Relaxed surfaces of PtAg2 (Cmcm)

Miller indices refer to the conventional cell with roughly a = 2.8 Å, b = 14.8 Å, c = 4.7 Å. A slab's termination, or an adsorbate's site, needn't be the most stable one. Unless it was free, the lattice is the bulk crystal's, which may come from another functional.

A (001) slab (8 Ag and 4 Pt atoms), relaxed in RPBE:
12
Lattice="2.8682 0 0 -1.4341 7.5983 0 0 0 21.6322" pbc="T T F"
Ag 1.434 4.194 7.151
Ag 0 6.852 7.214
Pt 0 1.731 7.294
Pt 1.434 5.87 9.539
Ag 0 3.384 9.623
Ag 1.434 0.848 9.669
Ag 1.434 4.214 12.009
Ag 0 6.75 11.963
Pt 0 1.729 12.093
Pt 1.434 5.867 14.338
Ag 1.434 0.746 14.418
Ag 0 3.404 14.481

A (001) slab with O added as an adsorbate (16 Ag, 1 O and 8 Pt atoms), relaxed in RPBE with the first 12 atoms held:
25
Lattice="5.7364 0 0 -1.4341 7.5983 0 0 0 21.6322" pbc="T T F"
Ag 1.434 4.194 5.901
Ag 4.302 4.194 5.901
Pt 0 1.731 6.044
Pt 2.868 1.731 6.044
Ag 0 6.852 5.964
Ag 2.868 6.852 5.964
Pt 1.434 5.87 8.289
Pt 4.302 5.87 8.289
Ag 1.434 0.848 8.419
Ag 4.302 0.848 8.419
Ag 0 3.384 8.373
Ag 2.868 3.384 8.373
Ag 0.002 6.736 10.713
Ag 2.87 6.735 10.741
Pt -0.009 1.733 10.827
Pt 2.878 1.714 10.803
Ag 1.435 4.215 10.76
Ag 4.305 4.226 10.761
Ag 1.442 0.744 13.116
Ag 4.301 0.755 13.15
Ag 0.003 3.265 13.212
Ag 2.872 3.324 13.183
Pt 1.526 5.859 13.169
Pt 4.209 5.858 13.166
O -0.002 5.297 14.346

A (001) slab with O added as an adsorbate (16 Ag, 1 O and 8 Pt atoms), relaxed in RPBE with the first 12 atoms held:
25
Lattice="5.7364 0 0 -1.4341 7.5983 0 0 0 21.6322" pbc="T T F"
Ag 1.434 4.194 5.901
Ag 4.302 4.194 5.901
Pt 0 1.731 6.044
Pt 2.868 1.731 6.044
Ag 0 6.852 5.964
Ag 2.868 6.852 5.964
Pt 1.434 5.87 8.289
Pt 4.302 5.87 8.289
Ag 1.434 0.848 8.419
Ag 4.302 0.848 8.419
Ag 0 3.384 8.373
Ag 2.868 3.384 8.373
Ag 0 6.749 10.73
Ag 2.868 6.755 10.719
Pt -0.001 1.723 10.809
Pt 2.874 1.739 10.818
Ag 1.432 4.235 10.767
Ag 4.307 4.234 10.768
Ag 1.434 0.808 13.144
Ag 4.304 0.833 13.159
Ag 0.002 3.366 13.197
Ag 2.868 3.376 13.201
Pt 1.339 5.863 13.179
Pt 4.402 5.863 13.179
O 2.871 6.324 14.383

A (001) slab with OH added as an adsorbate (16 Ag, 1 H, 1 O and 8 Pt atoms), relaxed in RPBE with the first 12 atoms held:
26
Lattice="5.7364 0 0 -1.4341 7.5983 0 0 0 21.6322" pbc="T T F"
Ag 1.434 4.194 5.901
Ag 4.302 4.194 5.901
Pt 0 1.731 6.044
Pt 2.868 1.731 6.044
Ag 0 6.852 5.964
Ag 2.868 6.852 5.964
Pt 1.434 5.87 8.289
Pt 4.302 5.87 8.289
Ag 1.434 0.848 8.419
Ag 4.302 0.848 8.419
Ag 0 3.384 8.373
Ag 2.868 3.384 8.373
Ag 0.008 6.732 10.725
Pt -0.004 1.731 10.784
Pt 2.889 1.729 10.8
Ag 1.445 4.225 10.762
Ag 4.306 4.234 10.763
Ag 2.875 6.732 10.775
Ag 1.439 0.798 13.068
Ag 0.007 3.343 13.145
Ag 4.306 0.832 13.178
Ag 2.871 3.357 13.219
Pt 1.56 5.893 13.223
Pt 4.182 5.894 13.225
O 0.004 5.713 14.695
H 0.004 6.544 15.204

A (001) slab with OH added as an adsorbate (16 Ag, 1 H, 1 O and 8 Pt atoms), relaxed in RPBE with the first 12 atoms held:
26
Lattice="5.7364 0 0 -1.4341 7.5983 0 0 0 21.6322" pbc="T T F"
Ag 1.434 4.194 5.901
Ag 4.302 4.194 5.901
Pt 0 1.731 6.044
Pt 2.868 1.731 6.044
Ag 0 6.852 5.964
Ag 2.868 6.852 5.964
Pt 1.434 5.87 8.289
Pt 4.302 5.87 8.289
Ag 1.434 0.848 8.419
Ag 4.302 0.848 8.419
Ag 0 3.384 8.373
Ag 2.868 3.384 8.373
Ag 4.304 4.208 10.731
Ag 0.022 6.743 10.716
Ag 2.845 6.744 10.724
Pt 0.005 1.723 10.822
Pt 2.869 1.729 10.82
Ag 1.438 4.234 10.78
Pt 4.303 5.871 13.027
Ag 1.433 0.768 13.142
Ag 4.311 0.767 13.156
Ag -0.005 3.375 13.207
Ag 2.889 3.374 13.203
Pt 1.443 5.87 13.252
O 1.381 5.62 15.238
H 0.486 5.889 15.518
